Relaxed surfaces of Ti3Hf7Sc6AsTe31 (P3m1)

Miller indices refer to the conventional cell with roughly a = 15.8 Å, c = 6.8 Å. A slab's termination, or an adsorbate's site, needn't be the most stable one. Unless it was free, the lattice is the bulk crystal's, which may come from another functional.

A (0001) slab (2 As, 14 Hf, 12 Sc, 62 Te and 6 Ti atoms), relaxed in r2SCAN with the first 32 atoms held:
96
Lattice="15.8675 0 0 -7.9337 13.7416 0 0 0 25.3443" pbc="T T F"
Te 1.927 1.113 11.03
Te 5.928 1.148 11.049
Te 9.94 1.148 11.049
Te 13.94 1.113 11.03
Te 0 4.418 10.982
Te 3.958 4.56 11.049
Te 7.934 4.581 11.026
Te 11.909 4.56 11.049
Te -1.963 8.028 10.998
Te 1.963 8.028 10.998
Te 5.964 8.034 11.049
Te 9.904 8.034 11.049
Te 0 11.428 10.998
Te -4.108 11.533 10.982
Te 4.108 11.533 10.982
Te 7.934 11.516 11.03
Te 7.934 0.036 14.328
Te 0 6.854 14.295
Te 3.998 6.853 14.328
Te 11.869 6.853 14.328
Te -1.998 10.315 14.295
Te 1.998 10.315 14.295
Te -1.887 3.304 14.388
Te 1.887 3.304 14.388
Te 5.926 3.421 14.363
Te 9.942 3.421 14.363
Te 7.934 6.899 14.363
Te -6.016 10.455 14.388
Te 6.016 10.455 14.388
Te -4.128 13.724 14.388
Te 4.128 13.724 14.388
As 0 0 14.766
Te 7.934 0.051 7.499
Te 5.925 3.421 7.543
Te 9.943 3.421 7.543
Te 4.011 6.845 7.499
Te 11.856 6.845 7.499
Te 0 6.851 7.48
Te 7.934 6.9 7.543
Te -2 10.316 7.48
Te 2 10.316 7.48
Te -1.89 3.293 7.579
Te 1.89 3.293 7.579
Te -6.027 10.458 7.579
Te 6.027 10.458 7.579
Te -4.136 13.732 7.579
Te 4.136 13.732 7.579
As 0 0 8.088
Sc -1.969 5.718 9.244
Sc 1.969 5.718 9.244
Sc -3.966 9.177 9.244
Hf 0 9.161 9.208
Sc 3.966 9.177 9.244
Sc -1.997 12.587 9.244
Sc 1.997 12.587 9.244
Ti 0 2.235 9.316
Hf 7.934 2.245 9.296
Hf 3.948 2.279 9.305
Hf 11.919 2.279 9.305
Hf 5.911 5.748 9.296
Hf 9.956 5.748 9.296
Hf 7.934 9.183 9.305
Ti -5.998 12.624 9.316
Ti 5.998 12.624 9.316
Hf 0 9.161 16.045
Ti 0 2.184 16.104
Hf 7.934 2.244 16.107
Hf 3.943 2.276 16.116
Hf 11.925 2.276 16.116
Sc -1.962 5.715 16.079
Sc 1.962 5.715 16.079
Hf 5.91 5.749 16.107
Hf 9.958 5.749 16.107
Sc -3.965 9.185 16.079
Sc 3.965 9.185 16.079
Hf 7.934 9.189 16.116
Ti -6.043 12.65 16.104
Sc -2.003 12.583 16.079
Sc 2.003 12.583 16.079
Ti 6.043 12.65 16.104
Te 1.936 1.117 17.827
Te 13.932 1.117 17.827
Te 0 4.404 17.795
Te 7.934 4.581 17.842
Te -1.964 8.027 17.816
Te 1.964 8.027 17.816
Te 0 11.429 17.816
Te -4.12 11.54 17.795
Te 4.12 11.54 17.795
Te 7.934 11.507 17.827
Te 5.927 1.154 17.867
Te 9.94 1.154 17.867
Te 3.963 4.556 17.867
Te 11.905 4.556 17.867
Te 5.969 8.032 17.867
Te 9.898 8.032 17.867
